Relaxed surfaces of MgCu8 (I4/mmm)

Miller indices refer to the conventional cell with roughly a = 7.8 Å, c = 3.7 Å. A slab's termination, or an adsorbate's site, needn't be the most stable one. Unless it was free, the lattice is the bulk crystal's, which may come from another functional.

A (301) slab with H added as an adsorbate (Cu40HMg5), relaxed in r2SCAN with the first 27 atoms held:
46
Lattice="7.7098 0 0 3.8549 6.7039 0 0 0 22.7982" pbc="T T F"
Mg 3.855 0.722 5.578
Cu 1.245 0.735 6.036
Cu 6.465 0.735 6.036
Cu 2.522 2.982 5.989
Cu 5.188 2.982 5.989
Cu 7.71 2.969 6.025
Cu 3.855 5.223 5.966
Cu 6.399 5.152 6.049
Cu 9.021 5.152 6.049
Cu 2.567 1.443 8.05
Cu 5.143 1.443 8.05
Cu 7.71 1.517 8.047
Cu 5.186 5.971 8.046
Cu 7.71 5.967 8.05
Cu 10.233 5.971 8.046
Mg 3.855 3.729 8.082
Cu 6.46 3.723 8.089
Cu 8.959 3.723 8.089
Mg 0 0 10.149
Cu 2.605 0 10.149
Cu 5.105 0 10.149
Cu 1.336 2.248 10.095
Cu 6.374 2.248 10.095
Cu 7.71 4.505 10.124
Cu 3.855 2.199 10.175
Cu 5.191 4.456 10.203
Cu 10.229 4.456 10.203
Cu 3.855 0.731 12.232
Cu 2.597 2.979 12.221
Cu 5.113 2.979 12.221
Mg 7.71 2.971 12.213
Cu 3.855 5.182 12.248
Cu 1.326 0.734 12.263
Cu 6.384 0.734 12.263
Cu 6.425 5.247 12.259
Cu 8.995 5.247 12.259
Cu 2.566 1.53 14.241
Cu 5.144 1.53 14.241
Cu 3.855 3.725 14.271
Cu 6.362 3.711 14.336
Cu 9.057 3.711 14.336
Cu 5.096 5.959 14.259
Cu 10.323 5.959 14.259
Cu 7.71 1.464 14.364
Mg 7.71 5.977 14.676
H 7.71 3.03 15.157

A (301) slab with H added as an adsorbate (Cu40HMg5), relaxed in r2SCAN with the first 27 atoms held:
46
Lattice="7.7098 0 0 3.8549 6.7039 0 0 0 22.7982" pbc="T T F"
Mg 3.855 0.722 5.578
Cu 1.245 0.735 6.036
Cu 6.465 0.735 6.036
Cu 2.522 2.982 5.989
Cu 5.188 2.982 5.989
Cu 7.71 2.969 6.025
Cu 3.855 5.223 5.966
Cu 6.399 5.152 6.049
Cu 9.021 5.152 6.049
Cu 2.567 1.443 8.05
Cu 5.143 1.443 8.05
Cu 7.71 1.517 8.047
Cu 5.186 5.971 8.046
Cu 7.71 5.967 8.05
Cu 10.233 5.971 8.046
Mg 3.855 3.729 8.082
Cu 6.46 3.723 8.089
Cu 8.959 3.723 8.089
Mg 0 0 10.149
Cu 2.605 0 10.149
Cu 5.105 0 10.149
Cu 1.336 2.248 10.095
Cu 6.374 2.248 10.095
Cu 7.71 4.505 10.124
Cu 3.855 2.199 10.175
Cu 5.191 4.456 10.203
Cu 10.229 4.456 10.203
Cu 3.855 0.739 12.236
Cu 2.612 2.991 12.222
Cu 5.098 2.991 12.222
Mg 7.71 2.971 12.204
Cu 3.855 5.188 12.226
Cu 1.326 0.716 12.267
Cu 6.384 0.716 12.267
Cu 6.411 5.261 12.263
Cu 9.008 5.261 12.263
Cu 2.549 1.544 14.237
Cu 5.161 1.544 14.237
Cu 7.71 1.493 14.322
Cu 3.855 3.731 14.311
Cu 6.401 3.7 14.294
Cu 9.019 3.7 14.294
Cu 5.094 5.962 14.298
Cu 10.326 5.962 14.298
Mg 7.71 5.981 14.676
H 3.855 5.196 15.235

A (301) slab with S added as an adsorbate (Cu40Mg5S), relaxed in r2SCAN with the first 27 atoms held:
46
Lattice="7.7098 0 0 3.8549 6.7039 0 0 0 22.7982" pbc="T T F"
Mg 3.855 0.722 5.578
Cu 1.245 0.735 6.036
Cu 6.465 0.735 6.036
Cu 2.522 2.982 5.989
Cu 5.188 2.982 5.989
Cu 7.71 2.969 6.025
Cu 3.855 5.223 5.966
Cu 6.399 5.152 6.049
Cu 9.021 5.152 6.049
Cu 2.567 1.443 8.05
Cu 5.143 1.443 8.05
Cu 7.71 1.517 8.047
Cu 5.186 5.971 8.046
Cu 7.71 5.967 8.05
Cu 10.233 5.971 8.046
Mg 3.855 3.729 8.082
Cu 6.46 3.723 8.089
Cu 8.959 3.723 8.089
Mg 0 0 10.149
Cu 2.605 0 10.149
Cu 5.105 0 10.149
Cu 1.336 2.248 10.095
Cu 6.374 2.248 10.095
Cu 7.71 4.505 10.124
Cu 3.855 2.199 10.175
Cu 5.191 4.456 10.203
Cu 10.229 4.456 10.203
Cu 3.854 0.706 12.238
Cu 2.594 2.963 12.206
Cu 5.116 2.963 12.207
Mg 7.71 2.993 12.247
Cu 3.855 5.176 12.235
Cu 1.306 0.752 12.266
Cu 6.402 0.753 12.265
Cu 6.413 5.259 12.259
Cu 9.006 5.26 12.258
Cu 2.596 1.46 14.239
Cu 5.114 1.461 14.239
Cu 3.856 3.725 14.213
Cu 5.078 6.008 14.238
Cu 10.343 6.009 14.237
Cu 6.216 3.708 14.318
Cu 9.206 3.709 14.316
Cu 7.71 1.528 14.467
Mg 7.711 5.838 14.818
S 7.712 3.435 15.91

A (301) slab with S added as an adsorbate (Cu40Mg5S), relaxed in r2SCAN with the first 27 atoms held:
46
Lattice="7.7098 0 0 3.8549 6.7039 0 0 0 22.7982" pbc="T T F"
Mg 3.855 0.722 5.578
Cu 1.245 0.735 6.036
Cu 6.465 0.735 6.036
Cu 2.522 2.982 5.989
Cu 5.188 2.982 5.989
Cu 7.71 2.969 6.025
Cu 3.855 5.223 5.966
Cu 6.399 5.152 6.049
Cu 9.021 5.152 6.049
Cu 2.567 1.443 8.05
Cu 5.143 1.443 8.05
Cu 7.71 1.517 8.047
Cu 5.186 5.971 8.046
Cu 7.71 5.967 8.05
Cu 10.233 5.971 8.046
Mg 3.855 3.729 8.082
Cu 6.46 3.723 8.089
Cu 8.959 3.723 8.089
Mg 0 0 10.149
Cu 2.605 0 10.149
Cu 5.105 0 10.149
Cu 1.336 2.248 10.095
Cu 6.374 2.248 10.095
Cu 7.71 4.505 10.124
Cu 3.855 2.199 10.175
Cu 5.191 4.456 10.203
Cu 10.229 4.456 10.203
Mg 7.714 2.941 12.235
Cu 2.588 2.978 12.199
Cu 5.095 2.983 12.206
Cu 3.839 5.194 12.24
Cu 8.962 5.268 12.25
Cu 1.336 0.712 12.279
Cu 3.851 0.739 12.256
Cu 6.402 0.726 12.263
Cu 6.415 5.252 12.257
Cu 5.211 1.549 14.22
Cu 3.849 3.734 14.219
Cu 10.235 5.973 14.249
Cu 2.602 1.685 14.255
Cu 6.408 3.682 14.285
Cu 8.994 3.801 14.292
Cu 5.01 5.844 14.276
Cu 7.742 1.451 14.453
Mg 7.612 6.043 14.809
S 1.73 0.513 15.91

A (301) slab with S added as an adsorbate (Cu40Mg5S), relaxed in r2SCAN with the first 27 atoms held:
46
Lattice="7.7098 0 0 3.8549 6.7039 0 0 0 22.7982" pbc="T T F"
Mg 3.855 0.722 5.578
Cu 1.245 0.735 6.036
Cu 6.465 0.735 6.036
Cu 2.522 2.982 5.989
Cu 5.188 2.982 5.989
Cu 7.71 2.969 6.025
Cu 3.855 5.223 5.966
Cu 6.399 5.152 6.049
Cu 9.021 5.152 6.049
Cu 2.567 1.443 8.05
Cu 5.143 1.443 8.05
Cu 7.71 1.517 8.047
Cu 5.186 5.971 8.046
Cu 7.71 5.967 8.05
Cu 10.233 5.971 8.046
Mg 3.855 3.729 8.082
Cu 6.46 3.723 8.089
Cu 8.959 3.723 8.089
Mg 0 0 10.149
Cu 2.605 0 10.149
Cu 5.105 0 10.149
Cu 1.336 2.248 10.095
Cu 6.374 2.248 10.095
Cu 7.71 4.505 10.124
Cu 3.855 2.199 10.175
Cu 5.191 4.456 10.203
Cu 10.229 4.456 10.203
Cu 1.349 0.742 12.237
Cu 6.36 0.742 12.237
Cu 2.603 2.985 12.232
Cu 5.107 2.985 12.232
Mg 7.71 2.975 12.214
Cu 3.855 0.756 12.266
Cu 3.855 5.142 12.267
Cu 6.434 5.281 12.264
Cu 8.986 5.281 12.264
Cu 5.084 5.937 14.227
Cu 10.335 5.937 14.227
Cu 7.71 1.468 14.27
Cu 2.393 1.555 14.278
Cu 5.317 1.555 14.278
Cu 6.431 3.798 14.303
Cu 8.988 3.798 14.303
Cu 3.855 3.702 14.397
Mg 7.71 6.114 14.858
S 3.855 1.832 15.906
